Relaxed structures: I-42m Cu2CdGeTe4(110) on P3221 SiO2(01-11)

2 cells of Cu2CdGeTe4(110) on 3 of SiO2(01-11), with [1-11] along [1-213]; the film is strained by −0.2% and −3.5% in the plane and +1.3% along its normal. The learned potential PET-MAD placed the film on the substrate, for up to three pairs of terminations. DFT then relaxed up to 6 Å on each side of the interface, with the rest of the substrate held and the rest of the film rigid, and the same atoms of each slab alone.

The interface (12 Cd, 24 Cu, 12 Ge, 108 O, 54 Si and 48 Te atoms), relaxed in r2SCAN+rVV10:
258
Lattice="-2.437 6.8404 0 -12.185 -6.8404 0 0 0 60.48" pbc="T T F"
O -13.514 -1.362 6.987
O -8.64 -1.362 6.987
O -3.766 -1.362 6.987
O -10.377 -3.368 7.786
O -7.94 3.472 7.786
O -3.065 3.472 7.786
Si -9.454 -2.025 8.101
Si -4.58 -2.025 8.101
Si -2.143 4.815 8.101
O -12.298 -5.225 8.251
O -9.861 1.616 8.251
O -4.987 1.616 8.251
Si -10.875 -4.575 8.671
Si -8.438 2.265 8.671
Si -3.564 2.265 8.671
O -12.319 0.99 8.8
O -7.445 0.99 8.8
O -2.571 0.99 8.8
O -10.539 -0.976 8.89
O -5.665 -0.976 8.89
O -3.228 5.864 8.89
Si -10.815 0.562 8.957
Si -5.941 0.562 8.957
Si -1.067 0.562 8.957
O -13.479 -2.534 9.459
O -8.605 -2.534 9.459
O -6.168 4.306 9.459
O -11.085 -4.132 10.232
O -8.648 2.708 10.232
O -3.774 2.708 10.232
O -10.47 0.84 10.902
O -5.596 0.84 10.902
O -0.722 0.84 10.902
Si -13.465 -2.137 10.99
Si -8.591 -2.137 10.99
Si -6.154 4.703 10.99
O -12.473 -0.868 11.274
O -7.599 -0.867 11.274
O -2.725 -0.868 11.274
Si -12.012 -4.604 11.424
Si -9.575 2.236 11.424
Si -4.701 2.236 11.424
O -10.006 -1.704 11.625
O -5.132 -1.704 11.625
O -2.695 5.136 11.625
Si -11.025 -0.511 11.844
Si -6.151 -0.511 11.844
Si -1.277 -0.511 11.844
O -13.042 -3.454 11.853
O -8.168 -3.454 11.853
O -5.731 3.386 11.853
O -11.078 -4.918 12.68
O -8.641 1.922 12.68
O -3.767 1.922 12.68
O -11.078 -0.194 13.42
O -6.204 -0.194 13.42
O -1.33 -0.194 13.42
Si -11.053 -4.657 14.275
Si -8.616 2.183 14.275
Si -3.742 2.183 14.275
O -12.947 -1.725 14.424
O -8.073 -1.725 14.424
O -3.199 -1.725 14.424
O -10.093 -3.396 14.596
O -7.656 3.445 14.596
O -2.782 3.444 14.596
Si -12.012 -0.438 14.711
Si -7.138 -0.438 14.711
Si -2.264 -0.438 14.711
O -12.53 -4.321 14.826
O -10.093 2.519 14.826
O -5.219 2.519 14.826
O -12.947 0.849 14.998
O -8.073 0.849 14.998
O -3.199 0.849 14.998
Si -13.49 -3.06 15.146
Si -8.616 -3.06 15.146
Si -6.179 3.78 15.146
O -11.078 -0.683 16.001
O -6.204 -0.683 16.001
O -1.33 -0.683 16.001
O -13.515 -2.799 16.742
O -8.641 -2.799 16.742
O -6.204 4.042 16.742
Si -11.053 -0.421 17.597
Si -6.179 -0.421 17.597
Si -1.305 -0.421 17.597
O -10.51 -4.33 17.745
O -8.073 2.51 17.745
O -3.199 2.51 17.745
O -10.093 0.84 17.917
O -5.219 0.84 17.917
O -0.345 0.84 17.917
Si -9.575 -3.043 18.032
Si -7.138 3.797 18.032
Si -2.264 3.797 18.032
O -12.53 -0.085 18.147
O -7.656 -0.085 18.147
O -2.782 -0.085 18.147
O -10.51 -1.756 18.32
O -5.636 -1.756 18.32
O -3.199 5.085 18.32
Si -11.053 -5.665 18.468
Si -8.616 1.176 18.468
Si -3.742 1.176 18.468
O -8.641 -3.287 19.323
O -6.204 3.553 19.323
O -1.33 3.553 19.323
O -11.078 -5.403 20.063
O -8.641 1.437 20.063
O -3.767 1.437 20.063
Si -13.47 -3.071 20.934
Si -8.562 -2.904 20.891
Si -6.167 3.75 20.935
O -0.857 -0.165 21.019
O -7.52 -1.728 21.14
O -5.431 -0.145 21.098
O -10.59 -0.018 21.185
Si -12.06 -5.76 21.299
O -12.464 -1.846 21.262
O -5.216 4.995 21.279
Si -9.52 1.157 21.37
Si -4.591 1.201 21.421
O -5.216 -2.774 21.49
O -9.988 -2.571 21.51
O -2.744 4.13 21.508
O -12.916 -4.426 21.618
O -5.645 2.406 21.642
Si -6.059 -1.429 21.815
O -8.043 -4.278 21.855
Si -11.069 -1.409 21.923
Si -3.754 5.357 21.862
O -13.489 0.619 22.469
O -8.45 0.894 22.506
O -3.588 1.122 22.677
O -6.132 -1.108 23.376
O -3.801 5.598 23.44
O -11.064 -1.204 23.501
Si -8.472 -4.078 23.693
O -10.006 -4.377 23.901
O -8.115 -2.576 23.95
Si -10.979 -5.693 23.99
Si -8.46 1.199 24.104
O -12.449 -5.184 24.348
Si -3.571 1.32 24.305
O -7.541 2.488 24.341
O -10.009 1.642 24.377
Si -7.115 -1.444 24.642
O -5.089 1.666 24.729
O -5.662 4.251 24.737
O -12.811 -2.57 24.841
O -2.617 2.551 24.783
O -8.075 -0.132 24.867
Si -4.582 5.484 24.897
Si -11.824 -1.268 24.981
O -12.829 0.04 24.967
O -3.092 -0.029 24.998
Si -6.167 2.8 25.155
Si -1.071 2.776 25.221
O -6.397 -1.881 25.951
O -3.626 5.295 26.115
O -10.846 -1.248 26.205
Te -12.117 -4.832 27.347
Cu -6.433 -0.516 27.28
Cu -2.709 6.339 27.355
Te -6.52 1.979 27.509
Cd -10.87 -0.337 28.146
Te -8.356 -4.466 28.9
Te -3.531 2.5 28.975
Te -13.361 -1.19 29.183
Ge -8.299 2.93 29.249
Ge -13.248 -3.775 29.435
Te -5.942 -1.343 29.513
Cd -3.434 -0.133 29.656
Te -11.739 -4.78 31.293
Cu -9.306 -3.914 31.255
Te -9.616 -1.354 31.297
Te -6.967 1.956 31.271
Cu -4.568 2.799 31.291
Cu -14.308 -0.445 31.402
Cu -7.27 -0.53 31.523
Te -4.431 5.356 31.553
Cd -13.136 -3.956 33.553
Te -13.232 -1.175 33.555
Te -5.921 -1.175 33.555
Ge -10.715 -0.524 33.559
Ge -3.404 -0.524 33.559
Te -10.923 2.065 33.556
Te -3.612 2.065 33.556
Cd -8.262 2.884 33.553
Te -9.403 -1.433 35.63
Te -4.529 5.407 35.63
Cu -9.478 -3.961 35.76
Cu -14.348 -0.538 35.759
Cu -7.037 -0.538 35.759
Cu -4.604 2.879 35.76
Te -11.847 -4.85 35.89
Te -6.973 1.99 35.89
Te -8.358 -4.595 37.963
Ge -13.152 -3.944 37.967
Te -13.36 -1.355 37.964
Te -6.049 -1.355 37.964
Cd -10.699 -0.536 37.961
Cd -3.388 -0.536 37.961
Te -3.484 2.245 37.963
Ge -8.278 2.896 37.967
Te -11.84 -4.854 40.038
Te -6.966 1.987 40.038
Cu -9.473 -3.958 40.167
Cu -14.352 -0.541 40.167
Cu -7.041 -0.541 40.167
Cu -4.6 2.882 40.167
Te -9.41 -1.43 40.298
Te -4.536 5.41 40.298
Cd -13.136 -3.956 42.369
Te -13.232 -1.175 42.371
Te -5.921 -1.175 42.371
Ge -10.715 -0.524 42.374
Ge -3.404 -0.524 42.374
Te -10.923 2.065 42.372
Te -3.612 2.065 42.372
Cd -8.262 2.884 42.369
Te -9.403 -1.433 44.446
Te -4.529 5.407 44.446
Cu -9.478 -3.961 44.575
Cu -14.348 -0.538 44.575
Cu -7.037 -0.538 44.575
Cu -4.604 2.879 44.575
Te -11.847 -4.85 44.706
Te -6.973 1.99 44.706
Te -8.358 -4.595 46.779
Ge -13.152 -3.944 46.782
Te -13.36 -1.355 46.78
Te -6.049 -1.355 46.78
Cd -10.699 -0.536 46.777
Cd -3.388 -0.536 46.777
Te -3.484 2.245 46.779
Ge -8.278 2.896 46.782
Te -11.801 -4.889 48.806
Te -6.927 1.951 48.806
Cu -9.52 -3.81 48.889
Cu -4.646 3.03 48.889
Cu -14.223 -0.658 49.134
Cu -6.912 -0.658 49.134
Te -9.409 -1.306 49.15
Te -4.535 5.534 49.15
Cd -13.383 -3.434 50.524
Cd -8.509 3.406 50.524
Te -8.468 -4.721 51.025
Te -3.594 2.119 51.025
Ge -10.711 -0.502 51.318
Ge -3.4 -0.502 51.318
Te -13.28 -0.906 51.511
Te -5.969 -0.906 51.511
Cu -9.137 -3.088 52.686
Cu -4.263 3.753 52.686
Te -9.458 -0.853 53.499
Te -2.147 -0.853 53.499

The strained slab of I-42m Cu2CdGeTe4(110) alone (12 Cd, 24 Cu, 12 Ge and 48 Te atoms), relaxed in r2SCAN+rVV10:
96
Lattice="-2.437 6.8404 0 -12.185 -6.8404 0 0 0 40.32" pbc="T T F"
Te -11.893 -4.28 6.83
Te -7.019 2.561 6.83
Cu -13.98 0.329 7.632
Cu -6.669 0.329 7.632
Te -8.376 -4.328 8.842
Te -3.502 2.512 8.842
Ge -13.111 -3.902 9.019
Ge -8.237 2.938 9.019
Te -13.31 -1.284 9.302
Te -5.999 -1.284 9.302
Cd -10.9 -0.027 9.783
Cd -3.589 -0.026 9.783
Te -11.821 -4.713 11.184
Cu -9.333 -4.05 11.203
Te -6.947 2.128 11.184
Cu -4.459 2.791 11.203
Cu -14.372 -0.377 11.43
Cu -7.061 -0.377 11.43
Te -9.339 -1.454 11.536
Te -4.465 5.386 11.536
Cd -13.119 -3.925 13.547
Te -13.216 -1.144 13.549
Te -5.905 -1.144 13.549
Cd -8.245 2.915 13.547
Te -8.469 -4.744 13.55
Ge -10.699 -0.493 13.553
Ge -3.388 -0.493 13.553
Te -3.595 2.096 13.55
Te -9.387 -1.403 15.624
Te -4.513 5.438 15.624
Cu -9.462 -3.93 15.754
Cu -14.331 -0.507 15.754
Cu -7.02 -0.507 15.754
Cu -4.588 2.91 15.754
Te -11.831 -4.819 15.884
Te -6.957 2.021 15.884
Te -8.342 -4.564 17.957
Ge -13.136 -3.914 17.961
Te -13.343 -1.324 17.958
Te -6.032 -1.324 17.958
Cd -10.682 -0.505 17.955
Cd -3.371 -0.505 17.955
Te -3.468 2.276 17.957
Ge -8.262 2.927 17.961
Te -11.824 -4.823 20.032
Te -6.95 2.018 20.032
Cu -9.457 -3.928 20.161
Cu -14.336 -0.51 20.162
Cu -7.025 -0.51 20.162
Cu -4.583 2.913 20.161
Te -9.393 -1.399 20.292
Te -4.52 5.441 20.292
Te -8.469 -4.744 22.366
Cd -13.119 -3.925 22.363
Te -13.216 -1.144 22.365
Te -5.905 -1.144 22.365
Ge -10.699 -0.493 22.369
Ge -3.388 -0.493 22.369
Te -3.595 2.096 22.366
Cd -8.245 2.915 22.363
Te -9.387 -1.403 24.44
Te -4.513 5.438 24.44
Cu -9.462 -3.93 24.57
Cu -14.331 -0.507 24.569
Cu -7.02 -0.507 24.569
Cu -4.588 2.91 24.57
Te -11.831 -4.819 24.7
Te -6.957 2.021 24.7
Te -8.342 -4.564 26.773
Ge -13.136 -3.914 26.776
Te -13.343 -1.324 26.774
Te -6.032 -1.324 26.774
Cd -10.682 -0.505 26.771
Cd -3.371 -0.505 26.771
Te -3.468 2.276 26.773
Ge -8.262 2.927 26.776
Te -11.784 -4.858 28.8
Te -6.91 1.982 28.8
Cu -9.503 -3.779 28.883
Cu -4.629 3.061 28.883
Te -9.392 -1.275 29.144
Cu -14.207 -0.627 29.128
Cu -6.896 -0.627 29.128
Te -4.518 5.565 29.144
Cd -13.367 -3.403 30.518
Cd -8.493 3.437 30.518
Te -8.452 -4.69 31.019
Te -3.578 2.15 31.019
Ge -10.695 -0.471 31.312
Ge -3.384 -0.471 31.312
Te -13.264 -0.875 31.505
Te -5.952 -0.875 31.505
Cu -9.121 -3.057 32.68
Cu -4.247 3.784 32.68
Te -9.442 -0.822 33.493
Te -2.131 -0.822 33.493
